Relaxed point defects in As16S17 (P1)

Each is one defect in a periodic cell, named by the atoms that it adds and removes. Nearby atoms may have rearranged, and its site needn't be the most stable one. Unless it was free, the lattice is the bulk crystal's, which may come from another functional.

Ti in place of one As atom (As31S34Ti, charge -1), relaxed in r2SCAN+rVV10:
66
Lattice="-6.4998 6.8631 -0.2156 -7.1003 -7.0244 -0.5449 -4.185 2.5795 17.9534" pbc="T T T"
As -10.765 -0.202 -0.099
As -3.976 -0.062 0.309
S -7.268 -1.734 0.448
S -6.971 5.177 0.566
S -7.52 -5.487 0.866
S -7.255 1.525 0.886
S -10.909 -2.084 1.122
S -4.134 -1.897 1.601
S -10.889 1.142 1.67
S -4.149 1.367 2.01
As -6.202 -1.645 2.422
As -12.926 0.658 2.47
As -5.866 5.115 2.517
As -6.207 0.931 2.783
As -8.829 -3.299 3.934
As -8.887 3.518 4.031
S -10.998 2.863 4.343
As -8.964 6.023 4.531
As -8.945 -0.874 4.561
S -3.766 3.019 4.866
S -4.619 -0.454 5.229
S -11.018 -0.7 5.29
S -7.451 -4.053 5.689
S -7.931 2.718 5.893
Ti -5.45 -2.487 6.029
S -7.507 -0.948 6.417
As -4.753 4.273 6.541
S -8.034 6.057 6.575
As -7.621 -2.854 7.577
As -8.47 4.092 7.583
S -10.735 4.031 7.728
S -10.737 -3.198 7.75
As -12.21 1.13 8.424
As -5.314 1.417 8.805
As -9.734 0.966 9.194
S -12.991 -0.749 9.362
As -2.895 1.122 9.604
S -6.252 -0.481 9.776
S -13.021 2.453 10.055
S -9.815 -0.927 10.407
S -6.167 2.673 10.467
S -9.549 6.059 10.59
S -10.109 -4.604 10.885
S -9.862 2.311 10.971
As -11.858 -0.801 11.278
As -5.106 -0.62 11.656
As -11.853 1.766 11.82
As -5.032 1.935 12.228
As -7.588 -2.341 13.082
As -14.983 -0.025 13.093
As -7.314 4.566 13.208
As -8.183 0.092 13.492
S -9.753 -2.861 13.613
S -9.479 4.049 13.718
As -10.153 -0.948 14.734
S -13.707 0.466 14.828
S -12.953 4.07 14.754
As -9.879 5.964 14.842
S -6.18 4.124 15.1
S -6.897 0.579 15.217
As -13.795 -1.376 16.129
As -13.469 5.612 16.318
S -9.216 -1.3 16.731
S -8.946 5.597 16.835
As -17.411 2.576 17.028
As -10.6 2.641 17.366

Ti in place of one As atom (As31S34Ti, atomic moments summing to 0.7 μB), loosely relaxed in r2SCAN+rVV10:
66
Lattice="-6.4998 6.8631 -0.2156 -7.1003 -7.0244 -0.5449 -4.185 2.5795 17.9534" pbc="T T T"
As -10.769 -0.236 -0.095
As -3.979 -0.066 0.351
S -7.286 -1.732 0.513
S -6.977 5.164 0.584
S -7.529 -5.492 0.843
S -7.266 1.545 0.897
S -10.934 -2.095 1.167
S -4.151 -1.882 1.674
S -10.898 1.129 1.661
S -4.154 1.39 2.038
As -6.217 -1.596 2.478
As -12.945 0.674 2.451
As -5.896 5.127 2.543
As -6.22 0.985 2.796
As -8.836 -3.316 3.869
As -8.885 3.541 4.021
S -10.979 2.815 4.319
As -8.915 -0.865 4.522
As -8.99 6.055 4.52
S -3.782 3.057 4.977
S -11.003 -0.653 5.249
S -4.644 -0.421 5.228
S -7.506 -4.087 5.643
Ti -5.44 -2.485 5.91
S -7.921 2.742 5.888
As -11.722 -2.65 6.065
S -7.57 -0.991 6.435
S -8.078 6.075 6.573
As -8.009 -2.926 7.515
S -10.803 4.032 7.641
As -8.537 4.102 7.566
S -10.353 -3.001 7.77
As -12.187 1.126 8.387
As -5.287 1.29 8.748
As -9.713 1.028 9.198
S -12.92 -0.792 9.295
As -2.85 1.048 9.634
S -6.208 -0.523 9.711
S -13.053 2.431 10.001
S -6.092 2.688 10.298
S -9.766 -0.853 10.441
S -9.57 6.012 10.605
S -10.102 -4.64 10.881
S -9.907 2.378 10.959
As -11.838 -0.796 11.259
As -5.13 -0.618 11.661
As -11.895 1.775 11.795
As -5.064 1.954 12.147
As -7.641 -2.349 13.076
As -15 -0.052 13.116
As -7.326 4.539 13.221
As -8.2 0.088 13.528
S -9.803 -2.849 13.619
S -9.486 4.021 13.744
S -12.981 4.053 14.728
As -10.175 -0.942 14.772
S -13.699 0.453 14.823
As -9.88 5.932 14.885
S -6.171 4.096 15.099
S -6.876 0.575 15.222
As -13.766 -1.391 16.122
As -13.449 5.597 16.305
S -9.196 -1.311 16.748
S -8.916 5.565 16.866
As -17.41 2.551 17.023
As -10.605 2.63 17.406

Ti in place of one As atom (As31S34Ti, charge -2, atomic moments summing to 0.7 μB), relaxed in r2SCAN+rVV10:
66
Lattice="-6.4998 6.8631 -0.2156 -7.1003 -7.0244 -0.5449 -4.185 2.5795 17.9534" pbc="T T T"
As -10.793 -0.205 -0.083
As -3.987 -0.075 0.305
S -7.285 -1.727 0.493
S -6.991 5.186 0.627
S -7.528 -5.472 0.929
S -7.239 1.538 0.937
S -10.917 -2.088 1.119
S -4.139 -1.912 1.587
S -10.888 1.136 1.687
S -4.123 1.356 2.003
As -6.188 -1.647 2.47
As -12.916 0.654 2.531
As -5.859 5.121 2.581
As -6.164 0.917 2.83
As -8.832 3.517 3.913
As -8.86 -3.268 3.962
S -10.939 2.916 4.311
As -8.898 5.994 4.413
As -8.986 -0.895 4.623
S -3.825 3.058 4.815
S -4.544 -0.525 5.173
S -11.097 -0.7 5.29
S -7.446 -4.08 5.721
S -7.887 2.697 5.794
Ti -5.483 -2.506 6.047
S -7.461 -0.943 6.481
As -4.839 4.273 6.479
S -7.995 6.034 6.485
As -8.434 4.063 7.487
As -7.666 -2.865 7.593
S -10.817 -3.244 7.697
S -10.683 3.99 7.742
As -12.193 1.159 8.421
As -5.29 1.429 8.775
As -9.725 0.984 9.192
S -12.989 -0.729 9.354
As -2.886 1.114 9.593
S -6.241 -0.487 9.796
S -13.003 2.47 10.068
S -9.811 -0.925 10.395
S -6.171 2.669 10.449
S -9.541 6.073 10.614
S -10.101 -4.58 10.858
S -9.847 2.304 10.992
As -11.855 -0.799 11.263
As -5.105 -0.598 11.668
As -11.843 1.761 11.825
As -5.022 1.962 12.208
As -7.581 -2.346 13.09
As -14.995 -0.024 13.088
As -7.313 4.568 13.212
As -8.165 0.089 13.489
S -9.754 -2.856 13.609
S -9.474 4.04 13.732
As -10.155 -0.935 14.716
S -13.722 0.469 14.825
S -12.967 4.065 14.774
As -9.891 5.962 14.841
S -6.185 4.134 15.109
S -6.889 0.575 15.222
As -13.812 -1.363 16.138
As -13.496 5.612 16.331
S -9.246 -1.274 16.725
S -8.966 5.617 16.838
As -17.458 2.586 17.083
As -10.628 2.646 17.409

Ti in place of one As atom (As31S34Ti, charge +1), loosely relaxed in r2SCAN+rVV10:
66
Lattice="-6.4998 6.8631 -0.2156 -7.1003 -7.0244 -0.5449 -4.185 2.5795 17.9534" pbc="T T T"
As -10.737 -0.326 0
As -3.948 -0.11 0.356
S -7.243 -1.794 0.547
S -7.495 -5.544 0.828
S -7.253 1.484 0.841
S -6.941 5.076 0.816
S -10.894 -2.104 1.385
S -4.125 -1.898 1.712
S -10.851 1.146 1.673
S -4.132 1.376 2.023
As -6.19 -1.586 2.506
As -12.906 0.765 2.475
As -6.209 0.997 2.751
As -5.855 5.204 2.757
As -8.79 -3.359 3.881
As -8.792 3.571 4.012
S -10.932 2.911 4.258
As -8.894 -0.877 4.454
As -8.916 6.078 4.545
S -3.736 3.025 5.026
S -10.978 -0.63 5.195
S -4.6 -0.428 5.172
S -7.519 -4.09 5.7
Ti -5.443 -2.451 5.822
S -7.944 2.763 5.924
As -11.692 -2.607 6.031
S -7.606 -0.928 6.387
S -8.087 6.09 6.629
As -8.149 -2.847 7.542
S -10.851 4.08 7.544
As -8.563 4.117 7.606
S -10.362 -2.898 7.815
As -12.183 1.107 8.321
As -5.316 1.307 8.735
S -12.893 -0.827 9.206
As -9.734 1.072 9.215
As -2.88 1.083 9.64
S -6.232 -0.526 9.651
S -13.11 2.392 9.909
S -6.143 2.675 10.294
S -9.773 -0.813 10.443
S -9.599 6.023 10.552
S -10.17 -4.634 10.902
S -10.003 2.42 10.964
As -11.866 -0.818 11.207
As -5.165 -0.637 11.611
As -11.997 1.753 11.74
As -5.133 1.928 12.156
As -7.691 -2.33 13.057
As -14.99 -0.048 13.134
As -7.354 4.534 13.253
S -9.839 -2.847 13.627
As -8.265 0.09 13.577
S -9.521 4.068 13.783
S -12.971 4.03 14.661
S -13.646 0.435 14.809
As -10.172 -0.992 14.87
As -9.852 5.976 14.948
S -6.181 4.067 15.115
S -6.889 0.545 15.232
As -13.715 -1.397 16.126
As -13.395 5.538 16.276
S -9.127 -1.423 16.799
S -8.861 5.591 16.918
As -17.383 2.388 17.107
As -10.573 2.545 17.388
